Relaxed structures: amorphous Si70B30 oxynitride with 22% N

A learned potential made each cell by melting and quenching, and DFT then relaxed it at 0 K.

A cell of the glass, with its volume free (B11N13O47Si25), relaxed in r2SCAN+rVV10:
96
Lattice="10.7788 0 0 0 10.7788 0 0 0 10.7788" pbc="T T T"
Si 1.364 7.352 0.038
O 5.967 6.591 0.262
O 4.566 0.482 0.668
Si 5.459 9.929 0.842
O 3.099 2.622 0.993
N 9.602 0.44 1.147
O 1.351 4.592 1.081
O 2.65 7.055 1.057
O 0.122 7.398 1.089
O 6.946 10.421 1.135
O 7.092 2.507 1.159
N 8.522 5.957 1.152
O 8.661 8.585 1.44
Si 6.868 6.099 1.524
Si 8.4 10.131 1.741
Si 4.062 1.537 1.752
Si 9.492 7.261 1.826
B 6.181 3.244 1.872
Si 2.263 3.632 1.924
N 6.056 4.672 2.071
O 4.919 9.1 2.122
O 5.189 2.472 2.474
O 3.267 4.796 2.623
Si 2.799 6.541 2.574
Si 9.938 0.936 2.743
O 6.755 7.212 2.747
O 3.243 0.807 2.938
O 9.66 2.496 3.141
O 1.673 2.877 3.19
Si 4.871 5.115 3.242
Si 5.415 8.027 3.224
O 0.636 0.533 3.299
N 4.324 6.746 3.266
N 8.674 10.653 3.336
O 9.785 7.221 3.42
O 1.564 6.768 3.521
Si 1.95 1.353 3.766
Si 0.232 6.992 4.477
Si 9.203 2.966 4.648
O 8.077 4.137 4.585
O 5.355 4.545 4.64
O 5.52 8.836 4.613
O 6.27 0.266 4.749
Si 7.89 0.219 4.776
B 5.257 10.158 4.937
O 10.737 5.549 5.14
O 8.29 1.736 5.174
N 2.256 1.48 5.447
O 4.048 10.582 5.394
Si 6.766 4.459 5.537
O 0.5 8.158 5.529
N 10.57 3.22 5.702
B 3.631 1.047 5.888
O 10.528 0.649 6.086
B 10.738 4.619 6.129
O 8.472 10.196 6.072
Si 0.771 1.9 6.32
N 7.151 5.847 6.337
O 6.406 3.227 6.526
B 9.317 0.366 6.644
O 4.496 1.783 6.653
O 4.715 7.221 6.713
B 0.855 8.209 6.936
B 5.801 2.117 7.02
Si 6.205 6.803 7.151
O 2.096 7.334 7.16
O 0.068 4.94 7.448
N 1.015 9.654 7.592
O 8.916 1.064 7.747
O 1.208 2.179 7.849
Si 3.528 7.655 7.759
N 10.477 7.672 7.893
O 6.505 1.429 7.994
O 3.651 9.244 8.152
B 7.803 1.4 8.478
Si 10.538 6.128 8.516
O 6.531 7.431 8.591
Si 2.252 9.813 8.747
Si 10.77 9.039 8.845
B 1.275 1.41 8.974
O 2.367 0.592 9.205
O 9.053 5.903 9.188
O 4.042 6.946 9.183
O 9.639 9.983 9.552
Si 5.447 7.495 9.823
O 0.252 1.451 9.878
N 8.168 1.601 9.872
N 0.893 5.941 9.874
N 1.422 8.801 9.95
O 7.604 3.981 10.22
Si 9.64 0.71 10.254
O 5.349 9.026 10.309
Si 8.82 5.016 10.499
B 7.618 2.672 10.683
O 10.183 4.134 10.705
B 0.572 4.851 10.752

A cell of the glass, with its volume free (B11N13O47Si25), relaxed in r2SCAN+rVV10:
96
Lattice="11.1218 0 0 0 11.1218 0 0 0 11.1218" pbc="T T T"
Si 1.685 2.99 0.017
O 5.266 5.128 0.12
O 1.7 8.891 0.237
Si 4.37 3.808 0.317
O 2.743 1.631 0.394
O 10.549 4.666 0.642
B 10.944 6.006 0.649
O 3.021 6.667 0.64
O 4.644 0.058 1.092
O 7.379 1.515 1.066
B 7.457 7.082 1.104
Si 2.649 8.097 1.311
B 9.782 3.978 1.473
Si 9.713 8.366 1.453
O 1.277 2.997 1.602
O 3.971 8.936 1.611
N 10.528 6.836 1.748
N 8.043 8.288 1.699
B 4.837 9.979 1.722
O 7.085 6.023 1.862
N 3.971 3.317 1.994
Si 2.645 2.225 2.107
N 9.058 3.263 2.231
Si 7.816 2.183 2.476
O 5.933 9.84 2.508
O 1.839 7.835 2.704
O 10.535 9.068 2.703
O 6.43 2.872 3.004
Si 0.257 7.662 3.017
Si 7.127 8.886 3.032
N 2.44 1.069 3.246
Si 5.017 3.565 3.333
O 8.287 0.965 3.413
Si 6.652 5.999 3.418
O 5.265 5.161 3.552
O 6.554 7.572 3.84
O 8.039 9.786 3.984
O 7.823 5.169 4.161
B 8.393 11.075 4.29
B 2.488 1.206 4.528
O 0.003 7.087 4.495
O 4.24 2.921 4.626
O 7.143 2.733 5.467
Si 7.667 4.286 5.5
O 8.829 0.167 5.577
B 3.945 2.319 5.828
N 2.702 1.465 5.868
O 9.143 4.231 6.134
Si 10.909 7.405 6.072
O 6.419 4.947 6.279
O 9.577 8.303 6.286
O 1.146 8.149 6.542
B 8.247 8.137 6.645
O 7.448 9.242 6.723
Si 6.424 2.2 6.829
Si 7.952 10.76 6.841
O 6.65 0.607 6.934
O 4.797 2.378 6.873
O 7.733 6.928 6.937
O 1.713 10.574 6.923
B 1.882 0.794 6.951
O 10.787 6.091 6.986
N 4.834 7.032 7.14
Si 6.241 6.231 7.275
Si 10.017 4.75 7.376
O 0.046 3.676 7.731
Si 1.622 9.143 7.703
O 1.221 1.469 7.913
O 7.149 2.984 8.034
O 8.817 10.899 8.197
N 3.205 8.959 8.368
Si 4.011 7.392 8.488
Si 0.064 2.342 8.614
O 9.057 4.813 8.674
N 6.457 5.474 8.842
O 9.7 1.803 8.909
B 8.689 0.877 8.995
Si 7.578 4.231 8.993
O 2.767 6.42 9.032
O 0.594 8.899 8.956
B 3.671 10.071 9.004
N 3.991 0.065 9.553
O 7.565 1.033 9.751
O 4.932 7.46 9.876
O 0.574 2.577 10.127
Si 5.945 6.248 10.239
Si 0.493 8.261 10.446
O 7.598 3.589 10.489
Si 2.297 5.908 10.491
N 0.629 6.485 10.65
N 2.763 4.222 10.731
Si 6.926 2.133 10.783
N 5.18 2.367 10.773
Si 4.218 0.933 10.922
O 7.243 6.987 10.899
O 10.179 8.763 11.059

A cell of the glass, with its volume free (B11N15O50Si28), relaxed in r2SCAN+rVV10:
104
Lattice="11.1706 0 0 0 11.1706 0 0 0 11.1706" pbc="T T T"
Si 6.154 0.416 0.195
O 4.826 1.337 0.171
Si 3.771 2.559 0.389
N 5.026 7.562 0.374
O 9.372 0.225 0.641
O 2.275 1.979 0.57
Si 6.288 6.401 0.571
Si 11.048 7.92 0.614
N 6.508 4.673 0.734
Si 8.309 4.446 0.834
O 8.699 2.88 0.916
O 2.776 9.749 1.106
O 11.067 9.427 1.187
Si 0.935 5.33 1.379
O 0.373 3.799 1.461
O 11.055 6.575 1.563
O 6.751 0.168 1.685
O 0.273 1.048 1.72
Si 1.159 2.364 1.679
Si 10.517 10.875 1.717
B 5.393 7.941 1.804
N 4.151 3.347 1.896
N 6.582 7.155 2.092
Si 5.77 3.862 2.161
O 8.507 5.25 2.28
O 2.092 5.677 2.48
O 6.643 2.567 2.598
O 4.711 8.776 2.611
Si 3.201 9.428 2.629
Si 6.748 1.026 3.037
O 2.009 2.654 3.021
B 3.37 2.753 3.048
Si 7.281 5.998 3.114
O 2.197 8.283 3.233
N 10.123 10.567 3.298
O 6.06 4.914 3.385
O 3.2 10.837 3.392
Si 2.075 6.736 3.715
B 9.171 0.076 3.811
O 3.967 2.185 4.113
N 5.686 0.362 4.156
N 8.062 0.746 4.201
Si 4.026 0.56 4.522
O 0.706 6.441 4.546
O 7.757 6.61 4.534
O 3.331 6.4 4.663
Si 6.85 0.249 5.347
O 5.377 7.282 5.433
B 4.151 6.715 5.694
Si 6.792 6.64 5.823
N 3.785 0.092 6.029
Si 0.162 5.993 5.985
O 11 4.402 6.15
O 9.896 6.674 6.255
O 6.902 10.052 6.276
O 6.625 5.144 6.398
N 6.888 1.205 6.79
O 3.845 6.439 6.989
O 1.217 6.389 7.143
O 7.533 7.485 7.081
B 10.5 3.846 7.283
B 6.977 2.405 7.382
O 10.432 2.492 7.389
Si 9.242 7.51 7.44
Si 3.726 0.322 7.606
B 6.575 4.719 7.719
N 10.007 8.891 7.746
Si 6.686 10.895 7.696
Si 2.592 5.887 7.844
O 2.609 4.275 7.912
N 7.041 3.472 8.097
O 3.666 1.855 8.183
O 2.289 10.887 8.16
Si 9.67 10.326 8.318
O 5.198 10.902 8.336
O 10.168 4.564 8.432
N 10.992 0.155 8.561
O 8.111 10.744 8.555
O 6.17 5.67 8.656
Si 10.93 1.847 8.802
Si 2.767 2.983 8.875
N 8.809 6.584 8.861
Si 7.021 7.008 8.872
B 1.205 10.826 8.934
O 6.017 8.283 9.021
O 1.239 2.416 9.159
B 9.367 5.222 9.289
O 2.691 6.532 9.308
O 9.812 2.097 9.939
O 3.585 9.122 9.872
O 3.612 3.437 10.202
O 1.284 10.4 10.221
Si 5.098 8.778 10.303
B 1.885 6.578 10.409
B 8.89 6.733 10.493
O 7.327 1.209 10.558
O 7.389 6.971 10.622
N 9.148 5.237 10.716
Si 2.277 9.274 10.823
N 1.362 7.829 10.896
O 5.854 10.092 10.866
O 1.553 5.406 11.037
O 9.657 7.78 10.956
Si 8.821 1.58 11.107

A cell of the glass, with its volume free (B11N13O47Si25), relaxed in r2SCAN+rVV10:
96
Lattice="10.681 0 0 0 10.681 0 0 0 10.681" pbc="T T T"
O 8.966 3.315 0.16
N 1.521 4.144 0.43
O 10.179 1.027 0.509
N 4.638 2.902 0.567
Si 10.326 8.295 0.64
O 3.909 5.522 0.722
O 0.77 9.484 0.66
O 0.316 6.845 0.83
Si 0.983 0.422 0.895
N 3.676 8.29 0.932
Si 7.089 5.839 1.221
O 6.355 1.525 1.344
O 6.683 7.404 1.271
B 5.007 1.766 1.482
Si 4.612 4.332 1.533
O 8.679 5.503 1.475
O 9.102 8.374 1.679
O 7.084 10.042 1.683
B 7.263 0.691 1.914
O 6.046 4.893 2.048
Si 7.543 8.549 2.024
Si 1.957 4.158 2.153
N 1.653 0.699 2.388
O 4.207 1.276 2.399
B 3.593 8.568 2.394
O 1.648 5.694 2.489
O 8.3 1.252 2.603
O 3.523 3.972 2.654
O 3.552 9.798 2.911
B 3.112 0.493 2.978
O 1.16 3.22 3.168
O 0.891 7.981 3.434
O 9.899 10.015 3.401
N 3.466 7.524 3.522
Si 1.911 6.742 3.64
O 7.118 8.26 3.551
Si 1.261 1.675 3.718
Si 9.204 0.721 3.834
Si 10.55 8.854 4.302
O 10.425 1.616 4.36
N 2.681 1.035 4.457
O 9.38 7.878 4.758
B 3.395 8.154 4.785
O 8.122 0.481 4.991
O 1.644 5.967 5.043
Si 7.799 7.961 4.958
O 7.54 6.489 5.556
B 3.089 0.594 5.735
O 0.453 9.468 5.66
O 7.248 9.157 5.943
B 7.405 10.514 5.916
N 2.985 8.496 5.956
O 4.452 0.411 6.101
O 2 3.44 6.256
Si 1.805 5.101 6.368
Si 1.727 9.371 6.672
O 2.232 0.245 6.797
O 4.715 2.81 6.813
N 6.9 0.67 7.033
Si 5.338 1.319 7.069
O 3.3 5.214 7.094
Si 8.075 6.249 7.07
Si 3.323 3.563 7.255
O 0.617 5.395 7.407
O 8.959 4.936 7.453
O 9.082 7.464 7.492
O 6.647 6.207 7.783
O 9.098 9.983 7.962
B 10.154 5.195 8.126
N 0.993 8.619 8.1
Si 9.921 8.594 8.302
Si 7.868 0.258 8.399
O 5.198 1.403 8.898
N 3.02 3.044 8.871
O 5.357 4.181 8.936
O 8.504 1.528 9.126
Si 6.013 5.668 9.133
B 1.991 8.091 9.07
O 0.256 2.617 9.195
O 3.053 8.99 9.355
O 6.742 10.3 9.445
Si 4.57 2.936 9.588
N 10.17 5.367 9.56
O 4.94 6.816 9.559
B 5.534 0.158 9.671
N 2.147 6.784 9.72
Si 1.705 2.782 9.949
O 9.624 8.352 9.865
Si 9.664 2.095 10.082
N 7.24 5.413 10.249
Si 0.933 5.748 10.467
B 3.746 9.263 10.526
O 4.585 10.361 10.483
O 1.974 1.278 10.555
Si 8.841 4.898 10.597
Si 3.671 6.866 10.584

A cell of the glass, with its volume free (B11N13O47Si25), relaxed in r2SCAN+rVV10:
96
Lattice="11.0215 0 0 0 11.0215 0 0 0 11.0215" pbc="T T T"
O 3.37 8.011 0.044
O 6.985 0.631 0.241
Si 10.592 5.813 0.39
O 4.206 5.677 0.737
O 10.083 4.324 0.815
Si 10.422 0.405 0.923
N 9.163 1.614 0.979
B 10.543 8.408 1.004
O 7.56 3.646 1.069
B 7.289 5.009 1.111
O 4.766 1.352 1.209
Si 4.143 7.235 1.231
O 2.406 10.167 1.185
N 9.913 9.742 1.339
O 5.672 7.692 1.411
Si 9.072 3.265 1.584
N 10.294 7.082 1.636
O 0.601 0.86 1.912
B 8.748 9.335 1.969
O 3.145 3.245 2.252
N 7.29 5.684 2.351
Si 4.082 1.939 2.501
N 7.87 8.611 2.526
Si 1.863 10.996 2.458
Si 6.774 7.369 2.559
O 3.434 7.632 2.649
O 3.065 0.833 3.113
N 9.146 4.01 3.218
B 8.299 5.234 3.263
O 2.442 5.531 3.37
Si 10.049 7.002 3.389
Si 2.389 3.946 3.495
O 5.245 2.397 3.565
O 0.847 3.45 3.579
O 1.298 10.074 3.625
O 0.05 5.865 3.948
Si 2.88 6.943 4.013
O 6.087 7.34 4.022
Si 10.613 4.334 4.14
O 8.707 6.308 4.062
O 10.363 8.408 4.093
Si 0.708 9.047 4.696
Si 4.913 3.398 4.789
O 3.293 3.585 4.819
O 5.733 4.785 4.776
O 1.782 7.841 4.773
Si 5.524 6.373 5.155
O 3.941 6.653 5.203
N 10.616 1.285 5.598
B 10.564 2.539 5.824
N 10.528 3.931 5.846
O 0.364 9.75 6.105
O 5.263 2.639 6.208
O 6.213 6.66 6.569
Si 10.78 0.117 6.765
B 4.312 2.621 7.102
O 7.77 8.358 7.256
B 7.108 7.176 7.445
Si 10.528 4.49 7.503
N 9.318 10.796 7.592
O 9.835 5.967 7.652
O 0.814 0.601 7.922
N 3.332 2.663 7.922
O 9.846 3.157 8.185
Si 8.807 9.248 8.155
O 0.925 4.637 8.28
O 7.353 6.484 8.6
N 10.105 8.28 8.672
B 8.608 0.273 8.786
B 9.896 6.805 8.767
O 1.31 7.176 8.768
B 8.754 2.869 8.956
O 7.909 3.908 9.201
O 3.198 5.616 9.263
Si 1.615 5.695 9.307
O 8.017 10.126 9.334
Si 1.248 0.279 9.427
Si 0.675 8.502 9.417
N 8.465 1.539 9.485
Si 3.563 2.23 9.499
O 5.497 4.737 9.488
Si 7.026 5.198 9.513
N 1.915 9.723 9.517
O 5.036 1.517 9.65
O 2.37 1.258 10.029
O 9.827 6.211 10.01
Si 4.135 4.89 10.34
O 10.961 0.295 10.412
O 3.535 3.427 10.593
O 4.567 10.251 10.703
Si 3.074 9.585 10.841
Si 5.386 0.616 10.94
B 8.109 1.311 10.912
O 1.098 5.568 10.864
O 7.248 5.753 11.009
O 0.387 8.323 11.006

A cell of the glass, with its volume free (B11N13O47Si25), relaxed in r2SCAN+rVV10:
96
Lattice="10.8547 0 0 0 10.8547 0 0 0 10.8547" pbc="T T T"
Si 2.541 3.723 0.26
O 10.747 0.427 0.477
O 2.159 5.257 0.545
O 9.26 6.326 0.583
O 4.032 3.464 0.833
Si 2.894 8.349 0.783
N 8.175 1.259 0.856
O 1.281 2.962 0.943
O 9.052 3.968 0.986
B 6.477 8.331 0.997
O 6.788 9.682 0.953
O 6.351 3.353 1.175
B 5.2 4.099 1.219
B 9.692 5.177 1.223
O 2.378 0.787 1.303
Si 0.9 1.456 1.3
Si 7.876 2.888 1.381
O 1.658 7.519 1.456
O 5.212 5.412 1.625
Si 9.579 0.62 1.659
Si 1.454 5.941 1.83
O 10.808 5.328 2.008
N 3.713 9.281 2.024
N 6.064 7.682 2.226
B 6.152 6.147 2.39
O 10.608 1.594 2.512
O 9.047 10.238 2.55
Si 2.889 10.704 2.491
O 8.04 2.84 3.009
Si 4.87 8.546 3.121
O 1.471 10.311 3.188
N 7.042 5.501 3.253
O 2.216 5.671 3.255
O 3.792 0.817 3.442
B 8.991 9.753 3.82
Si 7.544 4.11 3.859
O 4.116 7.377 3.991
O 1.507 7.929 4.244
Si 2.648 6.801 4.346
N 5.403 9.779 4.282
Si 0.939 9.41 4.408
Si 4.887 0.522 4.581
N 10.142 9.372 4.609
N 7.881 9.434 4.724
O 5.983 1.61 4.951
B 6.546 9.376 5.112
N 7.676 3.645 5.435
O 1.555 10.08 5.74
Si 9.047 8.798 5.824
O 2.601 6.319 5.887
O 8.881 7.182 5.926
O 3.752 0.652 6.049
Si 6.328 2.828 6.251
O 4.66 3.148 6.326
O 6.391 8.893 6.436
B 7.924 4.466 6.636
B 9.698 6.314 6.593
N 3.9 8.932 6.672
Si 2.827 10.198 6.67
O 0.125 6.779 6.861
Si 3.718 2.075 7.023
N 9.234 5.036 7.034
O 2.191 2.527 7.111
B 5.262 8.644 7.12
Si 1.674 6.493 7.221
O 9.136 9.463 7.296
O 6.671 1.652 7.402
N 6.739 4.311 7.37
B 3.609 8.093 7.838
O 1.887 5.082 7.934
O 10.812 3.373 8.099
B 10.05 4.519 8.147
Si 1.57 3.543 8.224
N 2.255 7.76 8.231
O 2.224 10.438 8.162
O 4.291 1.503 8.418
N 4.94 7.925 8.367
Si 5.865 1.667 8.818
Si 9.326 9.101 8.867
Si 6.388 4.565 8.979
Si 1.634 9.174 9.05
O 8.828 7.577 9.094
O 0.049 9.158 9.163
O 10.183 5.286 9.274
O 6.062 3.084 9.55
O 5.156 5.52 9.461
O 2.392 3.252 9.576
O 7.651 5.236 9.71
O 6.246 0.492 9.836
Si 8.931 6.172 9.863
Si 5.163 7.098 9.856
O 8.534 10.098 9.854
O 2.264 9.339 10.525
O 6.485 7.626 10.649
O 3.922 7.402 10.842
Si 7.418 10.811 10.806
